Relaxed structures from a DFT study of an adlayer of atomic Ir on Al/Ir-terminated IrAl(110)

They can include metastable forms and reference structures, such as a clean host or a free molecule. Learned potentials proposed many of the starting structures, and made any amorphous part.

A slab (Al32Ir33), relaxed in rev-vdW-DF2 with the first 32 atoms held:
65
Lattice="10.4141 0 0 -3.4714 9.8185 0 0 0 22.5" pbc="T T F"
Ir 0.868 1.227 6
Al 3.471 1.227 6
Ir 6.075 1.227 6
Al 8.678 1.227 6
Al 0 3.682 6
Ir 2.603 3.682 6
Al 5.207 3.682 6
Ir 7.81 3.682 6
Ir -0.868 6.136 6
Al 1.736 6.136 6
Ir 4.339 6.136 6
Al 6.943 6.136 6
Al -1.736 8.591 6
Ir 0.868 8.591 6
Al 3.471 8.591 6
Ir 6.075 8.591 6
Al 0 0 8.126
Ir 2.603 0 8.126
Al 5.207 0 8.126
Ir 7.81 0 8.126
Ir -0.868 2.455 8.126
Al 1.736 2.455 8.126
Ir 4.339 2.455 8.126
Al 6.943 2.455 8.126
Al -1.736 4.909 8.126
Ir 0.868 4.909 8.126
Al 3.471 4.909 8.126
Ir 6.075 4.909 8.126
Ir -2.603 7.364 8.126
Al 0 7.364 8.126
Ir 2.603 7.364 8.126
Al 5.207 7.364 8.126
Ir 0.894 1.209 10.21
Ir 6.079 1.233 10.193
Ir 2.604 3.682 10.198
Ir 7.811 3.682 10.196
Ir -0.872 6.131 10.193
Ir 4.313 6.155 10.21
Ir 0.868 8.591 10.202
Ir 6.075 8.591 10.198
Al 3.471 1.224 10.309
Al 8.695 1.233 10.252
Al 0.001 3.664 10.252
Al 5.207 3.699 10.252
Al 1.736 6.139 10.309
Al 6.926 6.131 10.252
Al -1.733 8.593 10.309
Al 3.469 8.59 10.309
Ir 7.885 0.049 12.269
Ir -0.852 2.444 12.269
Ir 4.362 2.541 12.268
Ir 0.848 4.823 12.269
Ir 6.061 4.92 12.269
Ir 7.737 7.314 12.268
Ir 2.584 7.378 12.348
Ir -0.846 9.803 12.349
Al 5.361 0.218 12.468
Al 1.758 2.402 12.514
Al 6.983 2.51 12.548
Al 8.64 4.853 12.548
Al 3.451 4.961 12.514
Al -0.154 7.146 12.467
Al 5.152 7.366 12.514
Al -3.414 9.815 12.514
Ir 0.873 8.588 13.992

A slab (Al32Ir33), relaxed in rev-vdW-DF2 with the first 32 atoms held:
65
Lattice="10.4141 0 0 -3.4714 9.8185 0 0 0 22.5" pbc="T T F"
Ir 0.868 1.227 6
Al 3.471 1.227 6
Ir 6.075 1.227 6
Al 8.678 1.227 6
Al 0 3.682 6
Ir 2.603 3.682 6
Al 5.207 3.682 6
Ir 7.81 3.682 6
Ir -0.868 6.136 6
Al 1.736 6.136 6
Ir 4.339 6.136 6
Al 6.943 6.136 6
Al -1.736 8.591 6
Ir 0.868 8.591 6
Al 3.471 8.591 6
Ir 6.075 8.591 6
Al 0 0 8.126
Ir 2.603 0 8.126
Al 5.207 0 8.126
Ir 7.81 0 8.126
Ir -0.868 2.455 8.126
Al 1.736 2.455 8.126
Ir 4.339 2.455 8.126
Al 6.943 2.455 8.126
Al -1.736 4.909 8.126
Ir 0.868 4.909 8.126
Al 3.471 4.909 8.126
Ir 6.075 4.909 8.126
Ir -2.603 7.364 8.126
Al 0 7.364 8.126
Ir 2.603 7.364 8.126
Al 5.207 7.364 8.126
Ir 0.907 1.192 10.234
Ir 6.036 1.262 10.234
Ir 2.65 3.657 10.233
Al 5.245 3.735 10.198
Ir 7.833 3.682 10.194
Ir -0.86 6.115 10.194
Al 6.943 6.136 10.248
Ir 4.331 6.158 10.194
Al -1.773 8.537 10.198
Ir 0.822 8.616 10.233
Ir 6.052 8.591 10.194
Al 8.678 1.228 10.273
Al 0.03 3.661 10.259
Al 1.735 6.137 10.274
Al 3.44 8.613 10.26
Al 3.471 1.227 10.432
Ir 6.1 4.944 12.243
Ir 7.786 7.328 12.243
Ir 7.785 -0.001 12.27
Ir -0.842 2.456 12.27
Ir 0.876 4.884 12.27
Ir 2.595 7.389 12.27
Ir 4.531 2.726 12.362
Ir -1.06 9.547 12.362
Al 1.718 2.466 12.548
Al 7.038 2.473 12.528
Al 8.675 4.912 12.51
Al 3.457 5.005 12.528
Al 0.014 7.267 12.528
Al 5.21 7.361 12.51
Al 1.753 9.807 12.548
Al 6.848 9.8 12.528
Ir 3.47 1.228 13.942

A slab (Al32Ir36), relaxed in rev-vdW-DF2 with the first 32 atoms held:
68
Lattice="10.4141 0 0 -3.4714 9.8185 0 0 0 22.5" pbc="T T F"
Ir 0.868 1.227 6
Al 3.471 1.227 6
Ir 6.075 1.227 6
Al 8.678 1.227 6
Al 0 3.682 6
Ir 2.603 3.682 6
Al 5.207 3.682 6
Ir 7.81 3.682 6
Ir -0.868 6.136 6
Al 1.736 6.136 6
Ir 4.339 6.136 6
Al 6.943 6.136 6
Al -1.736 8.591 6
Ir 0.868 8.591 6
Al 3.471 8.591 6
Ir 6.075 8.591 6
Al 0 0 8.126
Ir 2.603 0 8.126
Al 5.207 0 8.126
Ir 7.81 0 8.126
Ir -0.868 2.455 8.126
Al 1.736 2.455 8.126
Ir 4.339 2.455 8.126
Al 6.943 2.455 8.126
Al -1.736 4.909 8.126
Ir 0.868 4.909 8.126
Al 3.471 4.909 8.126
Ir 6.075 4.909 8.126
Ir -2.603 7.364 8.126
Al 0 7.364 8.126
Ir 2.603 7.364 8.126
Al 5.207 7.364 8.126
Al 0.063 3.697 10.22
Ir 2.683 3.661 10.226
Al 5.27 3.697 10.22
Ir 7.89 3.661 10.226
Ir -0.866 6.135 10.184
Al 1.738 6.135 10.211
Ir 4.341 6.135 10.184
Al 6.945 6.135 10.211
Al -1.794 8.573 10.22
Ir 0.793 8.609 10.226
Al 3.413 8.573 10.22
Ir 6 8.609 10.226
Ir 0.87 1.225 10.259
Ir 6.077 1.225 10.259
Al 3.474 1.225 10.421
Al 8.681 1.225 10.421
Ir 0.928 4.962 12.221
Ir 6.135 4.962 12.221
Ir 2.552 7.305 12.221
Ir 7.759 7.305 12.221
Ir -0.662 2.645 12.397
Ir 4.545 2.645 12.397
Ir -1.063 9.62 12.398
Ir 4.144 9.621 12.398
Al 1.967 2.676 12.521
Al 7.175 2.676 12.521
Al -1.682 4.983 12.504
Al 3.525 4.983 12.504
Al -0.044 7.283 12.505
Al 5.163 7.283 12.505
Al 1.514 9.591 12.52
Al 6.721 9.591 12.52
Ir 0.874 1.223 14.107
Ir 6.081 1.223 14.107
Ir 3.478 1.223 14.184
Ir 8.685 1.223 14.184

A slab (Al32Ir36, net moment 1 μB), relaxed in rev-vdW-DF2 with the first 32 atoms held:
68
Lattice="10.4141 0 0 -3.4714 9.8185 0 0 0 22.5" pbc="T T F"
Ir 0.868 1.227 6
Al 3.471 1.227 6
Ir 6.075 1.227 6
Al 8.678 1.227 6
Al 0 3.682 6
Ir 2.603 3.682 6
Al 5.207 3.682 6
Ir 7.81 3.682 6
Ir -0.868 6.136 6
Al 1.736 6.136 6
Ir 4.339 6.136 6
Al 6.943 6.136 6
Al -1.736 8.591 6
Ir 0.868 8.591 6
Al 3.471 8.591 6
Ir 6.075 8.591 6
Al 0 0 8.126
Ir 2.603 0 8.126
Al 5.207 0 8.126
Ir 7.81 0 8.126
Ir -0.868 2.455 8.126
Al 1.736 2.455 8.126
Ir 4.339 2.455 8.126
Al 6.943 2.455 8.126
Al -1.736 4.909 8.126
Ir 0.868 4.909 8.126
Al 3.471 4.909 8.126
Ir 6.075 4.909 8.126
Ir -2.603 7.364 8.126
Al 0 7.364 8.126
Ir 2.603 7.364 8.126
Al 5.207 7.364 8.126
Ir 0.884 1.231 10.224
Ir 6.084 1.222 10.213
Ir 2.578 3.7 10.214
Ir 7.788 3.668 10.205
Ir -0.871 6.14 10.178
Ir 4.339 6.121 10.223
Al 6.908 6.089 10.227
Al -1.703 8.637 10.241
Ir 0.872 8.618 10.205
Al 3.479 1.249 10.258
Al 8.674 1.215 10.269
Al 0.002 3.706 10.303
Al 5.19 3.669 10.261
Al 1.714 6.127 10.301
Al 3.481 8.599 10.271
Ir 6.097 8.574 10.26
Ir -2.47 7.246 12.165
Ir 9.535 2.427 12.268
Ir 4.312 2.473 12.268
Ir 6.057 4.882 12.349
Ir 2.624 7.381 12.268
Ir 2.631 0.042 12.358
Ir 7.753 0.043 12.359
Ir 0.841 4.93 12.384
Al 5.219 0.048 12.542
Al -0.007 0.064 12.46
Al 6.898 2.431 12.54
Al 1.72 2.511 12.536
Al 8.614 4.713 12.496
Al 3.42 4.906 12.532
Al 5.144 7.353 12.473
Al 0.154 7.493 12.486
Ir -1.052 6.271 14.142
Ir 6.688 6.613 14.329
Ir -2.251 8.686 14.308
Ir 5.624 8.929 14.349

A slab (Al32Ir38), relaxed in rev-vdW-DF2 with the first 32 atoms held:
70
Lattice="10.4141 0 0 -3.4714 9.8185 0 0 0 22.5" pbc="T T F"
Ir 0.868 1.227 6
Al 3.471 1.227 6
Ir 6.075 1.227 6
Al 8.678 1.227 6
Al 0 3.682 6
Ir 2.603 3.682 6
Al 5.207 3.682 6
Ir 7.81 3.682 6
Ir -0.868 6.136 6
Al 1.736 6.136 6
Ir 4.339 6.136 6
Al 6.943 6.136 6
Al -1.736 8.591 6
Ir 0.868 8.591 6
Al 3.471 8.591 6
Ir 6.075 8.591 6
Al 0 0 8.126
Ir 2.603 0 8.126
Al 5.207 0 8.126
Ir 7.81 0 8.126
Ir -0.868 2.455 8.126
Al 1.736 2.455 8.126
Ir 4.339 2.455 8.126
Al 6.943 2.455 8.126
Al -1.736 4.909 8.126
Ir 0.868 4.909 8.126
Al 3.471 4.909 8.126
Ir 6.075 4.909 8.126
Ir -2.603 7.364 8.126
Al 0 7.364 8.126
Ir 2.603 7.364 8.126
Al 5.207 7.364 8.126
Ir 0.878 1.234 10.233
Ir 6.064 1.221 10.233
Al 0.049 3.697 10.232
Ir 2.655 3.662 10.222
Al 5.25 3.712 10.237
Ir 7.874 3.684 10.218
Ir -0.887 6.147 10.206
Al 1.736 6.137 10.212
Ir 4.358 6.126 10.206
Al -1.778 8.56 10.237
Ir 0.817 8.611 10.222
Al 3.423 8.576 10.232
Ir 6.012 8.589 10.218
Al 6.943 6.137 10.314
Al 3.472 1.227 10.368
Al 8.679 1.227 10.352
Ir 0.922 4.955 12.224
Ir 2.55 7.319 12.224
Al 10.33 0.011 12.258
Al 7.027 2.443 12.258
Ir 6.083 4.899 12.327
Ir 7.803 7.375 12.327
Ir -0.695 2.624 12.391
Ir 4.414 2.582 12.354
Ir 4.167 9.649 12.391
Ir -0.942 9.692 12.354
Al -1.668 5.046 12.509
Al 3.488 4.955 12.508
Al 5.14 7.227 12.509
Al -0.016 7.318 12.508
Al 1.866 2.631 12.631
Al 1.606 9.642 12.631
Ir 0.954 0.984 14.233
Ir 5.989 1.471 14.233
Ir 7.78 3.589 14.229
Ir 6.106 8.684 14.229
Ir 3.471 1.228 14.316
Ir 8.678 1.228 14.286

A slab (Al32Ir38), relaxed in rev-vdW-DF2 with the first 32 atoms held:
70
Lattice="10.4141 0 0 -3.4714 9.8185 0 0 0 22.5" pbc="T T F"
Ir 0.868 1.227 6
Al 3.471 1.227 6
Ir 6.075 1.227 6
Al 8.678 1.227 6
Al 0 3.682 6
Ir 2.603 3.682 6
Al 5.207 3.682 6
Ir 7.81 3.682 6
Ir -0.868 6.136 6
Al 1.736 6.136 6
Ir 4.339 6.136 6
Al 6.943 6.136 6
Al -1.736 8.591 6
Ir 0.868 8.591 6
Al 3.471 8.591 6
Ir 6.075 8.591 6
Al 0 0 8.126
Ir 2.603 0 8.126
Al 5.207 0 8.126
Ir 7.81 0 8.126
Ir -0.868 2.455 8.126
Al 1.736 2.455 8.126
Ir 4.339 2.455 8.126
Al 6.943 2.455 8.126
Al -1.736 4.909 8.126
Ir 0.868 4.909 8.126
Al 3.471 4.909 8.126
Ir 6.075 4.909 8.126
Ir -2.603 7.364 8.126
Al 0 7.364 8.126
Ir 2.603 7.364 8.126
Al 5.207 7.364 8.126
Ir 0.849 1.236 10.226
Ir 6.067 1.202 10.229
Al 8.681 1.243 10.247
Ir 2.62 3.635 10.222
Ir 7.819 3.725 10.231
Ir -0.859 6.149 10.223
Ir 4.339 6.12 10.178
Al 6.981 6.206 10.193
Ir 0.886 8.561 10.23
Ir 6.072 8.627 10.218
Al 3.465 1.19 10.269
Al 5.166 3.628 10.302
Al 0.009 3.684 10.251
Al 1.76 6.122 10.286
Al 3.449 8.541 10.32
Al -1.737 8.597 10.256
Ir 6.026 5.118 12.16
Ir 7.806 0.068 12.297
Ir -0.847 2.43 12.332
Al 6.94 2.6 12.288
Ir 0.869 4.863 12.263
Ir 7.805 7.368 12.341
Ir -0.893 9.761 12.268
Ir 4.262 2.28 12.448
Ir 2.611 7.241 12.398
Al 5.244 7.584 12.436
Al 1.71 2.392 12.507
Al 3.362 4.676 12.511
Al -1.645 4.959 12.534
Al 0.006 7.32 12.527
Al 1.654 9.589 12.591
Al -3.428 9.802 12.628
Ir 4.48 6.045 14.117
Ir 6.33 1.22 14.16
Ir 5.615 3.655 14.284
Ir 8.174 3.382 14.387
Ir 7.125 5.725 14.416
Ir 8.94 0.98 14.515

A slab (Al32Ir38), relaxed in rev-vdW-DF2 with the first 32 atoms held:
70
Lattice="10.4141 0 0 -3.4714 9.8185 0 0 0 22.5" pbc="T T F"
Ir 0.868 1.227 6
Al 3.471 1.227 6
Ir 6.075 1.227 6
Al 8.678 1.227 6
Al 0 3.682 6
Ir 2.603 3.682 6
Al 5.207 3.682 6
Ir 7.81 3.682 6
Ir -0.868 6.136 6
Al 1.736 6.136 6
Ir 4.339 6.136 6
Al 6.943 6.136 6
Al -1.736 8.591 6
Ir 0.868 8.591 6
Al 3.471 8.591 6
Ir 6.075 8.591 6
Al 0 0 8.126
Ir 2.603 0 8.126
Al 5.207 0 8.126
Ir 7.81 0 8.126
Ir -0.868 2.455 8.126
Al 1.736 2.455 8.126
Ir 4.339 2.455 8.126
Al 6.943 2.455 8.126
Al -1.736 4.909 8.126
Ir 0.868 4.909 8.126
Al 3.471 4.909 8.126
Ir 6.075 4.909 8.126
Ir -2.603 7.364 8.126
Al 0 7.364 8.126
Ir 2.603 7.364 8.126
Al 5.207 7.364 8.126
Ir 0.895 1.181 10.236
Ir 6.06 1.281 10.2
Al -0.005 3.647 10.241
Ir 2.588 3.661 10.225
Ir 7.805 3.691 10.209
Ir -0.84 6.09 10.236
Ir 4.324 6.19 10.2
Al -1.741 8.556 10.241
Ir 0.853 8.57 10.225
Ir 6.07 8.601 10.209
Al 8.674 1.225 10.26
Al 5.222 3.728 10.258
Al 6.938 6.135 10.26
Al 3.486 8.637 10.258
Al 3.46 1.223 10.352
Al 1.724 6.132 10.352
Al 5.266 0.028 12.22
Ir 9.544 2.434 12.249
Al 3.53 4.937 12.22
Ir 7.808 7.343 12.249
Ir 7.863 0.048 12.309
Ir 4.411 2.558 12.346
Ir 6.127 4.957 12.309
Ir 2.675 7.467 12.346
Ir 0.808 4.768 12.407
Ir -0.928 9.677 12.407
Al 1.664 2.3 12.499
Al 7.025 2.547 12.55
Al 8.655 4.887 12.54
Al -0.072 7.209 12.499
Al 5.29 7.456 12.55
Al 6.92 9.797 12.54
Ir 5.771 1.207 14.229
Ir 2.683 3.78 14.19
Ir 4.035 6.116 14.229
Ir 0.947 8.689 14.19
Ir 3.247 1.335 14.419
Ir 1.512 6.244 14.419

A slab (Al32Ir38), relaxed in rev-vdW-DF2 with the first 32 atoms held:
70
Lattice="10.4141 0 0 -3.4714 9.8185 0 0 0 22.5" pbc="T T F"
Ir 0.868 1.227 6
Al 3.471 1.227 6
Ir 6.075 1.227 6
Al 8.678 1.227 6
Al 0 3.682 6
Ir 2.603 3.682 6
Al 5.207 3.682 6
Ir 7.81 3.682 6
Ir -0.868 6.136 6
Al 1.736 6.136 6
Ir 4.339 6.136 6
Al 6.943 6.136 6
Al -1.736 8.591 6
Ir 0.868 8.591 6
Al 3.471 8.591 6
Ir 6.075 8.591 6
Al 0 0 8.126
Ir 2.603 0 8.126
Al 5.207 0 8.126
Ir 7.81 0 8.126
Ir -0.868 2.455 8.126
Al 1.736 2.455 8.126
Ir 4.339 2.455 8.126
Al 6.943 2.455 8.126
Al -1.736 4.909 8.126
Ir 0.868 4.909 8.126
Al 3.471 4.909 8.126
Ir 6.075 4.909 8.126
Ir -2.603 7.364 8.126
Al 0 7.364 8.126
Ir 2.603 7.364 8.126
Al 5.207 7.364 8.126
Ir 0.876 1.221 10.224
Al 3.475 1.191 10.232
Ir 6.094 1.242 10.205
Ir 2.598 3.64 10.22
Ir 7.801 3.711 10.218
Ir -0.87 6.126 10.231
Al 1.69 6.072 10.226
Ir 4.325 6.157 10.182
Ir 0.867 8.548 10.232
Ir 6.056 8.627 10.235
Al 8.676 1.255 10.263
Al -0.011 3.682 10.259
Al 5.254 3.729 10.283
Al 6.927 6.161 10.284
Al -1.732 8.593 10.267
Al 3.505 8.646 10.295
Ir 4.429 2.348 12.22
Ir 2.641 7.226 12.186
Ir 2.633 0.056 12.339
Ir -0.88 2.487 12.266
Al 3.558 4.733 12.284
Ir -2.59 7.426 12.275
Ir 7.84 0.139 12.415
Ir 0.81 4.912 12.359
Ir 6.114 5.021 12.361
Al 1.688 9.632 12.396
Al 0.019 0.049 12.52
Al 1.668 2.463 12.518
Al -1.737 4.964 12.528
Al 7.007 2.65 12.611
Al -0.074 7.381 12.604
Al 5.343 7.583 12.639
Ir 4.069 6.185 14.138
Ir 5.755 1.212 14.254
Ir 3.04 8.625 14.345
Ir 3.278 1.711 14.44
Ir 2.399 4.063 14.352
Ir 1.534 6.55 14.457

A slab (Al32Ir40), relaxed in rev-vdW-DF2 with the first 32 atoms held:
72
Lattice="10.4141 0 0 -3.4714 9.8185 0 0 0 22.5" pbc="T T F"
Ir 0.868 1.227 6
Al 3.471 1.227 6
Ir 6.075 1.227 6
Al 8.678 1.227 6
Al 0 3.682 6
Ir 2.603 3.682 6
Al 5.207 3.682 6
Ir 7.81 3.682 6
Ir -0.868 6.136 6
Al 1.736 6.136 6
Ir 4.339 6.136 6
Al 6.943 6.136 6
Al -1.736 8.591 6
Ir 0.868 8.591 6
Al 3.471 8.591 6
Ir 6.075 8.591 6
Al 0 0 8.126
Ir 2.603 0 8.126
Al 5.207 0 8.126
Ir 7.81 0 8.126
Ir -0.868 2.455 8.126
Al 1.736 2.455 8.126
Ir 4.339 2.455 8.126
Al 6.943 2.455 8.126
Al -1.736 4.909 8.126
Ir 0.868 4.909 8.126
Al 3.471 4.909 8.126
Ir 6.075 4.909 8.126
Ir -2.603 7.364 8.126
Al 0 7.364 8.126
Ir 2.603 7.364 8.126
Al 5.207 7.364 8.126
Ir 0.872 1.222 10.23
Al 3.443 1.173 10.215
Ir 6.083 1.237 10.195
Ir 2.598 3.638 10.235
Ir 7.786 3.728 10.237
Ir -0.864 6.13 10.23
Al 1.706 6.082 10.214
Ir 4.347 6.146 10.194
Ir 0.863 8.547 10.236
Ir 6.051 8.637 10.237
Al 8.668 1.265 10.268
Al -0.005 3.687 10.257
Al 5.25 3.733 10.298
Al 6.932 6.174 10.269
Al -1.741 8.596 10.257
Al 3.514 8.642 10.299
Ir 4.412 2.307 12.189
Ir 2.675 7.214 12.189
Ir -0.879 2.519 12.264
Al 3.479 4.75 12.317
Ir -2.614 7.427 12.264
Al 1.744 9.66 12.317
Ir 2.557 0.037 12.364
Ir 7.85 0.175 12.444
Ir 0.821 4.946 12.363
Ir 6.113 5.083 12.443
Al 0.007 0.077 12.508
Al -1.73 4.986 12.508
Al 1.64 2.464 12.581
Al -0.097 7.374 12.583
Al 7.053 2.728 12.661
Al 5.318 7.638 12.664
Ir 5.861 1.278 14.196
Ir 4.125 6.187 14.197
Ir 3.223 1.683 14.442
Ir 4.801 3.687 14.389
Ir 2.273 4.108 14.444
Ir 1.486 6.592 14.442
Ir 3.066 8.596 14.387
Ir 0.537 9.017 14.443

A slab (Al32Ir40), relaxed in rev-vdW-DF2 with the first 32 atoms held:
72
Lattice="10.4141 0 0 -3.4714 9.8185 0 0 0 22.5" pbc="T T F"
Ir 0.868 1.227 6
Al 3.471 1.227 6
Ir 6.075 1.227 6
Al 8.678 1.227 6
Al 0 3.682 6
Ir 2.603 3.682 6
Al 5.207 3.682 6
Ir 7.81 3.682 6
Ir -0.868 6.136 6
Al 1.736 6.136 6
Ir 4.339 6.136 6
Al 6.943 6.136 6
Al -1.736 8.591 6
Ir 0.868 8.591 6
Al 3.471 8.591 6
Ir 6.075 8.591 6
Al 0 0 8.126
Ir 2.603 0 8.126
Al 5.207 0 8.126
Ir 7.81 0 8.126
Ir -0.868 2.455 8.126
Al 1.736 2.455 8.126
Ir 4.339 2.455 8.126
Al 6.943 2.455 8.126
Al -1.736 4.909 8.126
Ir 0.868 4.909 8.126
Al 3.471 4.909 8.126
Ir 6.075 4.909 8.126
Ir -2.603 7.364 8.126
Al 0 7.364 8.126
Ir 2.603 7.364 8.126
Al 5.207 7.364 8.126
Ir 0.847 1.229 10.219
Ir 6.052 1.202 10.227
Al 0.042 3.749 10.236
Ir 2.635 3.686 10.235
Ir 7.826 3.683 10.168
Ir -0.858 6.144 10.234
Ir 4.359 6.127 10.227
Ir 0.841 8.602 10.221
Ir 6.05 8.585 10.227
Al 3.473 1.228 10.286
Al 8.627 1.179 10.275
Al 5.235 3.72 10.281
Al 1.743 6.132 10.263
Al 6.962 6.136 10.321
Al -1.744 8.575 10.26
Al 3.455 8.569 10.252
Al 6.875 2.497 12.24
Ir 9.466 2.602 12.191
Al 10.381 0.059 12.315
Al 1.661 2.398 12.327
Ir 4.329 2.501 12.322
Ir 2.585 7.335 12.258
Ir -2.552 7.404 12.34
Ir -0.838 9.786 12.345
Ir 0.901 4.946 12.391
Ir 6.12 4.948 12.362
Ir 4.269 9.7 12.399
Al 5.176 7.291 12.51
Al 0.02 7.359 12.523
Al 1.708 9.727 12.533
Al 3.549 4.982 12.634
Al -1.64 5.134 12.626
Ir 7.914 3.512 14.226
Ir 6.31 1.317 14.268
Ir 2.63 3.333 14.281
Ir 6.364 8.591 14.269
Ir 1.207 0.79 14.417
Ir 8.977 1.173 14.409
Ir 0.12 3.179 14.44
Ir 3.806 1.04 14.502

A slab (Al32Ir42), relaxed in rev-vdW-DF2 with the first 32 atoms held:
74
Lattice="10.4141 0 0 -3.4714 9.8185 0 0 0 22.5" pbc="T T F"
Ir 0.868 1.227 6
Al 3.471 1.227 6
Ir 6.075 1.227 6
Al 8.678 1.227 6
Al 0 3.682 6
Ir 2.603 3.682 6
Al 5.207 3.682 6
Ir 7.81 3.682 6
Ir -0.868 6.136 6
Al 1.736 6.136 6
Ir 4.339 6.136 6
Al 6.943 6.136 6
Al -1.736 8.591 6
Ir 0.868 8.591 6
Al 3.471 8.591 6
Ir 6.075 8.591 6
Al 0 0 8.126
Ir 2.603 0 8.126
Al 5.207 0 8.126
Ir 7.81 0 8.126
Ir -0.868 2.455 8.126
Al 1.736 2.455 8.126
Ir 4.339 2.455 8.126
Al 6.943 2.455 8.126
Al -1.736 4.909 8.126
Ir 0.868 4.909 8.126
Al 3.471 4.909 8.126
Ir 6.075 4.909 8.126
Ir -2.603 7.364 8.126
Al 0 7.364 8.126
Ir 2.603 7.364 8.126
Al 5.207 7.364 8.126
Ir 0.866 1.218 10.184
Al 3.462 1.178 10.247
Ir 6.075 1.223 10.216
Al 0.026 3.713 10.233
Ir 2.633 3.683 10.242
Al 5.231 3.691 10.25
Ir 7.839 3.69 10.228
Ir -0.861 6.142 10.243
Ir 4.364 6.118 10.245
Ir 0.838 8.591 10.227
Ir 6.035 8.583 10.227
Al 8.634 1.183 10.277
Al 1.732 6.136 10.251
Al 6.973 6.166 10.252
Al -1.738 8.575 10.297
Al 3.431 8.592 10.274
Ir 4.417 2.343 12.241
Ir -0.747 2.408 12.222
Al 7.061 2.497 12.346
Ir 6.159 4.947 12.295
Ir 2.517 7.357 12.268
Al -3.391 9.769 12.28
Al 1.853 2.471 12.361
Ir 0.824 4.928 12.364
Ir 7.815 7.33 12.371
Ir -0.799 9.801 12.39
Ir 4.226 9.768 12.417
Al 3.404 4.977 12.488
Al 5.089 7.369 12.452
Al -1.697 4.976 12.551
Al -0.043 7.356 12.561
Al 1.678 9.65 12.866
Ir 0.726 1.307 14.256
Ir 5.921 1.678 14.33
Ir 6.02 8.864 14.263
Ir 4.619 4.049 14.407
Ir 8.498 1.529 14.499
Ir 3.347 1.712 14.513
Ir -0.537 3.671 14.462
Ir 2.007 3.836 14.486
Ir 7.343 4.043 14.473
Ir 5.935 6.263 14.514

A slab (Al32Ir42), relaxed in rev-vdW-DF2 with the first 32 atoms held:
74
Lattice="10.4141 0 0 -3.4714 9.8185 0 0 0 22.5" pbc="T T F"
Ir 0.868 1.227 6
Al 3.471 1.227 6
Ir 6.075 1.227 6
Al 8.678 1.227 6
Al 0 3.682 6
Ir 2.603 3.682 6
Al 5.207 3.682 6
Ir 7.81 3.682 6
Ir -0.868 6.136 6
Al 1.736 6.136 6
Ir 4.339 6.136 6
Al 6.943 6.136 6
Al -1.736 8.591 6
Ir 0.868 8.591 6
Al 3.471 8.591 6
Ir 6.075 8.591 6
Al 0 0 8.126
Ir 2.603 0 8.126
Al 5.207 0 8.126
Ir 7.81 0 8.126
Ir -0.868 2.455 8.126
Al 1.736 2.455 8.126
Ir 4.339 2.455 8.126
Al 6.943 2.455 8.126
Al -1.736 4.909 8.126
Ir 0.868 4.909 8.126
Al 3.471 4.909 8.126
Ir 6.075 4.909 8.126
Ir -2.603 7.364 8.126
Al 0 7.364 8.126
Ir 2.603 7.364 8.126
Al 5.207 7.364 8.126
Ir 0.854 1.237 10.168
Ir 2.612 3.698 10.228
Ir 7.82 3.675 10.222
Ir 4.366 6.117 10.237
Ir 0.858 8.598 10.226
Ir 6.063 8.578 10.228
Al 3.464 1.205 10.28
Ir 6.051 1.215 10.255
Al 8.63 1.176 10.26
Al 0.032 3.744 10.26
Al 5.194 3.659 10.258
Ir -0.864 6.163 10.255
Al 1.732 6.154 10.257
Al 6.96 6.156 10.258
Al -1.717 8.605 10.28
Al 3.454 8.589 10.256
Ir -0.782 2.393 12.201
Al 1.81 2.379 12.291
Ir 4.321 2.455 12.348
Ir 6.11 4.885 12.279
Ir -2.61 7.38 12.348
Ir 2.554 7.399 12.261
Al -3.375 9.773 12.291
Ir -0.81 9.778 12.344
Al 6.994 2.44 12.364
Al -1.705 4.866 12.363
Ir 0.884 5.001 12.408
Ir 4.258 9.773 12.408
Al 3.431 4.987 12.455
Al 5.12 7.376 12.455
Al -0.003 7.384 12.66
Al 1.716 9.815 12.66
Ir 0.65 1.381 14.263
Ir 2.246 3.644 14.286
Ir 5.992 8.941 14.286
Ir 5.853 1.823 14.418
Ir -1.503 6.147 14.418
Ir 8.479 1.619 14.455
Ir -0.436 3.739 14.455
Ir 7.352 4.006 14.456
Ir 4.723 4.265 14.479
Ir 6.232 6.399 14.479

A slab (Al32Ir42), relaxed in rev-vdW-DF2 with the first 32 atoms held:
74
Lattice="10.4141 0 0 -3.4714 9.8185 0 0 0 22.5" pbc="T T F"
Ir 0.868 1.227 6
Al 3.471 1.227 6
Ir 6.075 1.227 6
Al 8.678 1.227 6
Al 0 3.682 6
Ir 2.603 3.682 6
Al 5.207 3.682 6
Ir 7.81 3.682 6
Ir -0.868 6.136 6
Al 1.736 6.136 6
Ir 4.339 6.136 6
Al 6.943 6.136 6
Al -1.736 8.591 6
Ir 0.868 8.591 6
Al 3.471 8.591 6
Ir 6.075 8.591 6
Al 0 0 8.126
Ir 2.603 0 8.126
Al 5.207 0 8.126
Ir 7.81 0 8.126
Ir -0.868 2.455 8.126
Al 1.736 2.455 8.126
Ir 4.339 2.455 8.126
Al 6.943 2.455 8.126
Al -1.736 4.909 8.126
Ir 0.868 4.909 8.126
Al 3.471 4.909 8.126
Ir 6.075 4.909 8.126
Ir -2.603 7.364 8.126
Al 0 7.364 8.126
Ir 2.603 7.364 8.126
Al 5.207 7.364 8.126
Ir 0.859 1.229 10.246
Ir 6.071 1.235 10.234
Al -0.013 3.655 10.233
Ir 2.579 3.682 10.238
Al 5.184 3.669 10.222
Ir 7.797 3.68 10.235
Ir -0.87 6.14 10.187
Ir 4.335 6.134 10.22
Ir 0.895 8.6 10.202
Ir 6.082 8.597 10.238
Al 3.438 1.2 10.262
Al 8.679 1.217 10.287
Al 1.773 6.165 10.255
Al 6.94 6.183 10.264
Al -1.753 8.604 10.305
Al 3.525 8.594 10.28
Ir 6.02 4.944 12.235
Ir 0.771 4.961 12.235
Ir -0.817 2.443 12.348
Ir 4.288 2.421 12.267
Al -0.114 7.417 12.267
Ir 2.644 7.41 12.338
Ir 2.579 0.028 12.373
Al 3.427 4.894 12.392
Al 8.623 4.891 12.377
Ir 7.7 7.357 12.397
Al 1.835 9.803 12.363
Ir 4.463 9.814 12.376
Al 6.876 2.553 12.463
Al 1.707 2.4 12.568
Al -3.428 9.793 12.557
Al 5.181 7.453 12.942
Ir 0.938 8.342 14.221
Ir -0.59 6.077 14.27
Ir 4.694 1.111 14.448
Ir 2.081 5.829 14.433
Ir 7.112 1.227 14.476
Ir 3.183 3.304 14.452
Ir 0.592 3.702 14.493
Ir 7.218 5.394 14.458
Ir 4.738 5.485 14.469
Ir 8.486 3.277 14.607
